Relaxed structures: Fm-3m CdF2(110) on I-42d CuGaSe2(110)

2 cells of CdF2(110) on 1 of CuGaSe2(110), with [1-12] along [1-11]; the film is strained by +4.0% and +2.6% in the plane and −3.6% along its normal. The learned potential PET-MAD placed the film on the substrate, for up to three pairs of terminations. DFT then relaxed up to 6 Å on each side of the interface, with the rest of the substrate held and the rest of the film rigid, and the same atoms of each slab alone.

The interface (20 Cd, 12 Cu, 40 F, 12 Ga and 24 Se atoms), relaxed in r2SCAN+rVV10:
108
Lattice="6.7912 0 0 -2.1829 6.4309 0 0 0 53.76" pbc="T T F"
Se 3.39 2.473 6.557
Se -1.146 5.7 6.899
Ga 3.076 0.388 7.477
Cu 5.298 3.41 7.503
Cu 2.5 3.028 8.699
Ga 6.724 0.004 8.896
Se 0.098 2.423 8.912
Se 2.306 5.522 8.907
Se 3.437 2.401 10.843
Ga -1.067 3.226 10.867
Se -1.071 5.647 10.887
Cu 1.205 6.423 10.852
Cu 0 0 12.846
Ga 2.304 3.215 12.846
Se 2.343 5.639 12.83
Se 0.021 2.399 12.861
Ga 3.396 0 14.824
Se 3.435 2.424 14.839
Cu -1.091 3.215 14.824
Se -1.07 5.615 14.808
Ga 0 0 16.801
Se 0.039 2.424 16.786
Cu 2.304 3.215 16.801
Se 2.326 5.615 16.817
Cu 3.396 0 18.779
Se 3.417 2.399 18.764
Ga -1.091 3.215 18.779
Se -1.052 5.639 18.795
Se 2.343 5.639 20.742
Cu 0 0 20.757
Se 0.021 2.399 20.773
Ga 2.304 3.215 20.757
Ga 3.396 0 22.735
Cu -1.091 3.215 22.735
Se -1.07 5.615 22.72
Se 3.435 2.424 22.75
Se 0.048 2.406 24.678
Cu 2.313 3.195 24.727
Se 2.348 5.596 24.699
Ga -2.167 6.414 24.728
Cu 3.447 0.035 26.617
Ga 5.671 3.193 26.637
Se 3.39 2.421 26.723
Se -0.97 5.609 26.697
Se 0.055 2.331 28.596
Se 2.389 5.74 28.587
Cu -2.139 6.37 28.588
Ga 2.236 3.398 28.676
F 3.155 2.663 30.121
F -1.255 5.768 30.524
Cd -1.114 3.356 30.76
Cd 1.125 6.427 30.752
F 1.005 4.139 30.91
F 5.177 1.214 31.178
F 2.248 0.942 32.411
F 4.455 4.037 32.443
Cd 6.651 0.128 32.467
Cd 2.217 3.302 32.566
F 2.318 5.613 32.642
F 0.067 2.463 32.661
F 3.344 2.489 34.348
F -1.163 5.733 34.254
Cd 3.314 0.089 34.351
F 5.54 0.917 34.385
Cd 5.614 3.297 34.356
F 1.039 4.154 34.421
Cd 6.706 0.084 36.172
F 2.177 0.9 36.171
F -0.041 2.489 36.172
Cd 2.219 3.3 36.172
F 4.481 4.115 36.171
F 2.263 5.705 36.172
Cd 3.311 0.084 38.006
F 5.572 0.9 38.005
F 3.355 2.489 38.006
Cd 5.615 3.3 38.006
F 1.085 4.115 38.005
F -1.133 5.705 38.006
Cd 6.706 0.084 39.84
F 2.177 0.9 39.838
F -0.041 2.489 39.84
Cd 2.219 3.3 39.84
F 4.481 4.115 39.838
F 2.263 5.705 39.84
Cd 3.311 0.084 41.674
F 5.572 0.9 41.672
F 3.355 2.489 41.673
Cd 5.615 3.3 41.674
F 1.085 4.115 41.672
F -1.133 5.705 41.673
Cd 6.707 0.085 43.47
F 2.182 0.898 43.504
F -0.043 2.491 43.505
Cd 2.22 3.3 43.47
F 4.486 4.113 43.504
F 2.262 5.706 43.505
F 5.548 0.921 45.282
F 3.385 2.465 45.28
F 1.061 4.137 45.282
F -1.102 5.681 45.28
Cd 3.315 0.085 45.422
Cd 5.619 3.3 45.422
Cd 6.714 0.087 46.988
Cd 2.227 3.303 46.988
F 2.104 0.949 47.174
F 0.044 2.439 47.176
F 4.408 4.164 47.174
F 2.349 5.654 47.176

The strained slab of Fm-3m CdF2(110) alone (20 Cd and 40 F atoms), relaxed in r2SCAN+rVV10:
60
Lattice="6.7912 0 0 -2.1829 6.4309 0 0 0 30.24" pbc="T T F"
F 5.526 0.943 6.888
F 3.464 2.42 6.887
F 1.038 4.157 6.888
F -1.022 5.637 6.887
Cd 3.344 0.073 7.064
Cd 5.646 3.29 7.065
Cd 6.738 0.074 8.639
Cd 2.25 3.289 8.639
F 2.178 0.907 8.761
F 0.018 2.455 8.762
F 4.481 4.124 8.763
F 2.323 5.67 8.764
F 5.6 0.887 10.536
F 3.383 2.477 10.536
F 1.113 4.103 10.535
F -1.104 5.692 10.536
Cd 3.339 0.074 10.575
Cd 5.644 3.289 10.575
Cd 6.732 0.072 12.369
F 2.203 0.888 12.368
F -0.015 2.477 12.369
Cd 2.245 3.287 12.369
F 4.507 4.103 12.368
F 2.289 5.693 12.369
Cd 3.337 0.072 14.203
F 5.598 0.888 14.202
F 3.381 2.477 14.203
Cd 5.641 3.287 14.203
F 1.111 4.103 14.202
F -1.107 5.693 14.203
Cd 6.732 0.072 16.037
F 2.203 0.888 16.035
F -0.015 2.477 16.037
Cd 2.245 3.287 16.037
F 4.507 4.103 16.035
F 2.289 5.693 16.037
Cd 3.337 0.072 17.871
F 5.598 0.888 17.869
F 3.381 2.477 17.87
Cd 5.641 3.287 17.871
F 1.111 4.103 17.869
F -1.107 5.693 17.87
Cd 6.733 0.073 19.667
F 2.207 0.886 19.701
F -0.017 2.479 19.701
Cd 2.246 3.288 19.667
F 4.512 4.101 19.701
F 2.288 5.694 19.701
F 5.574 0.909 21.479
F 3.411 2.453 21.477
F 1.087 4.125 21.479
F -1.076 5.668 21.477
Cd 3.341 0.073 21.619
Cd 5.645 3.288 21.619
Cd 6.74 0.075 23.185
Cd 2.253 3.291 23.185
F 2.13 0.936 23.371
F 0.07 2.427 23.373
F 4.434 4.152 23.371
F 2.374 5.642 23.373
